Relaxed structures: Im-3m Nb(110) on Pnma TaVO5(100)

10 cells of Nb(110) on 2 of TaVO5(100), with [1-1-1] along [010]; the film is strained by +4.9% and −4.4% in the plane and −0.4% along its normal. The learned potential PET-MAD placed the film on the substrate, for up to three pairs of terminations. DFT then relaxed up to 6 Å on each side of the interface, with the rest of the substrate held and the rest of the film rigid, and the same atoms of each slab alone.

The interface (Nb50O80Ta16V16), relaxed in r2SCAN+rVV10:
162
Lattice="5.5396 0 0 0 13.9023 0 0 0 48" pbc="T T F"
O 4.163 6.663 7.29
O 4.163 13.614 7.29
V 4.144 0.295 8.748
V 4.144 7.246 8.748
O 2.696 1.305 8.947
O 2.696 8.257 8.947
O 0.03 1.33 8.975
O 0.03 8.281 8.975
O 4.145 5.915 9.917
O 4.145 12.866 9.917
Ta 1.382 2.151 10.054
Ta 1.382 9.102 10.054
O 0.051 3.513 10.477
O 2.739 3.493 10.459
O 2.739 10.444 10.459
O 0.051 10.465 10.477
Ta 4.153 4.487 11.212
Ta 4.153 11.439 11.212
O 1.392 1.106 11.557
O 1.392 8.057 11.557
O 2.74 5.681 12.207
O 5.529 5.711 12.216
O 2.74 12.632 12.207
O 5.529 12.662 12.216
V 1.376 6.563 12.525
V 1.376 13.514 12.525
O 4.152 3.55 12.995
O 4.152 10.501 12.995
O 1.385 0.178 14.119
O 1.385 7.129 14.119
V 4.155 3.281 14.704
V 4.155 10.232 14.704
O 0.007 2.395 15.092
O 2.763 2.395 15.092
O 0.007 9.347 15.092
O 2.763 9.347 15.092
O 4.155 4.744 15.588
O 4.155 11.696 15.588
Ta 1.385 1.099 15.848
Ta 1.385 8.05 15.848
O 0 0 16.541
O 2.77 0 16.541
O 0 6.951 16.541
O 2.77 6.951 16.541
Ta 4.155 5.852 17.235
Ta 4.155 12.804 17.235
O 1.385 2.207 17.494
O 1.385 9.158 17.494
O 2.777 4.556 17.99
O 5.533 4.556 17.99
O 2.777 11.507 17.99
O 5.533 11.507 17.99
V 1.385 3.67 18.379
V 1.385 10.622 18.379
O 4.155 6.773 18.963
O 4.155 13.724 18.963
O 1.385 3.298 20.062
O 1.385 10.249 20.062
V 4.155 0.195 20.647
V 4.155 7.146 20.647
O 0.007 1.08 21.035
O 2.763 1.08 21.035
O 0.007 8.031 21.035
O 2.763 8.031 21.035
O 4.155 5.682 21.531
O 4.155 12.634 21.531
Ta 1.385 2.377 21.791
Ta 1.385 9.328 21.791
O 0 3.476 22.484
O 2.77 3.476 22.484
O 0 10.427 22.484
O 2.77 10.427 22.484
Ta 4.155 4.574 23.178
Ta 4.155 11.526 23.178
O 1.385 1.269 23.437
O 1.385 8.22 23.437
O 2.777 5.871 23.933
O 5.533 5.871 23.933
O 2.777 12.822 23.933
O 5.533 12.822 23.933
V 1.385 6.756 24.322
V 1.385 13.707 24.322
O 4.155 3.654 24.907
O 4.155 10.605 24.907
O 1.614 7.358 25.913
O 1.227 0.155 26.061
O 3.213 1.561 26.422
V 4.014 3.133 26.527
V 4.196 10.572 26.616
O 0.055 2.525 26.925
O 3.984 12.223 27.052
O 4.321 4.822 27.265
O 2.913 9.543 27.292
O 0.268 10.017 27.253
Ta 1.543 1.453 27.485
O 5.096 7.51 27.521
Ta 1.351 8.314 27.548
O 2.368 3.311 27.75
O 2.211 6.529 28.279
Ta 4.117 6.239 28.426
O 0.147 0.419 28.637
Ta 4.072 13.223 28.778
O 2.743 0.821 29.022
V 1.589 4.5 29.017
V 1.144 10.688 29.097
O 5.136 11.627 29.232
O 2.4 11.969 29.151
O 1.326 8.76 29.433
O 0.022 5.401 29.571
O 0.694 2.838 29.75
O 3.22 4.835 29.947
O 4.208 7.538 30.107
Nb 0.564 0.975 30.814
Nb 4.777 3.703 31.058
Nb 3.412 0.87 31.181
Nb 2.459 12.024 31.235
Nb 1.999 3.636 31.316
Nb 0.263 6.492 31.335
Nb 5.209 11.977 31.257
Nb 2.985 6.383 31.424
Nb 4.139 9.171 31.384
Nb 1.392 9.308 31.411
Nb 2.743 2.266 33.534
Nb 5.497 2.266 33.458
Nb 1.588 13.486 33.528
Nb 4.353 13.473 33.521
Nb 1.07 5.034 33.587
Nb 3.868 5.018 33.6
Nb 4.945 7.864 33.634
Nb 3.289 10.679 33.634
Nb 2.188 7.841 33.658
Nb 0.513 10.685 33.663
Nb 0.794 0.909 35.898
Nb 3.563 0.909 35.898
Nb 1.902 3.689 35.898
Nb 4.671 3.689 35.898
Nb 0.24 6.47 35.898
Nb 3.009 6.47 35.898
Nb 1.348 9.25 35.898
Nb 4.117 9.25 35.898
Nb 2.455 12.031 35.898
Nb 5.225 12.031 35.898
Nb 2.734 2.299 38.229
Nb 5.504 2.299 38.229
Nb 1.072 5.079 38.229
Nb 3.842 5.079 38.229
Nb 2.18 7.859 38.229
Nb 4.95 7.859 38.229
Nb 0.518 10.64 38.229
Nb 3.288 10.64 38.229
Nb 1.626 13.42 38.229
Nb 4.396 13.42 38.229
Nb 0.797 0.905 40.446
Nb 3.567 0.905 40.446
Nb 1.905 3.686 40.446
Nb 4.675 3.686 40.446
Nb 0.243 6.466 40.446
Nb 3.013 6.466 40.446
Nb 1.351 9.247 40.446
Nb 4.121 9.247 40.446
Nb 2.459 12.027 40.446
Nb 5.229 12.027 40.446

The strained slab of Im-3m Nb(110) alone (Nb50), relaxed in r2SCAN+rVV10:
50
Lattice="5.5396 0 0 0 13.9023 0 0 0 22.4" pbc="T T F"
Nb 0.377 0.667 6.662
Nb 3.149 0.668 6.663
Nb 1.487 3.448 6.662
Nb 4.254 3.449 6.662
Nb 2.593 6.228 6.663
Nb 5.364 6.229 6.661
Nb 0.932 9.01 6.663
Nb 3.701 9.009 6.661
Nb 2.04 11.79 6.661
Nb 4.81 11.789 6.663
Nb 2.315 2.06 8.865
Nb 5.084 2.06 8.865
Nb 0.653 4.841 8.865
Nb 3.422 4.84 8.865
Nb 1.761 7.621 8.865
Nb 4.531 7.621 8.865
Nb 0.099 10.401 8.866
Nb 2.869 10.401 8.864
Nb 1.207 13.181 8.865
Nb 3.977 13.182 8.865
Nb 0.373 0.673 11.201
Nb 3.143 0.673 11.201
Nb 1.481 3.453 11.201
Nb 4.251 3.453 11.201
Nb 2.589 6.234 11.201
Nb 5.359 6.234 11.201
Nb 0.927 9.014 11.201
Nb 3.697 9.014 11.201
Nb 2.035 11.794 11.201
Nb 4.805 11.794 11.201
Nb 2.313 2.062 13.531
Nb 5.083 2.062 13.531
Nb 0.652 4.843 13.531
Nb 3.421 4.843 13.531
Nb 1.76 7.623 13.531
Nb 4.529 7.623 13.531
Nb 0.098 10.404 13.531
Nb 2.867 10.404 13.531
Nb 1.205 13.184 13.531
Nb 3.975 13.184 13.531
Nb 0.376 0.669 15.748
Nb 3.146 0.669 15.748
Nb 1.484 3.45 15.748
Nb 4.254 3.45 15.748
Nb 2.592 6.23 15.748
Nb 5.362 6.23 15.748
Nb 0.93 9.011 15.748
Nb 3.7 9.011 15.748
Nb 2.038 11.791 15.748
Nb 4.808 11.791 15.748
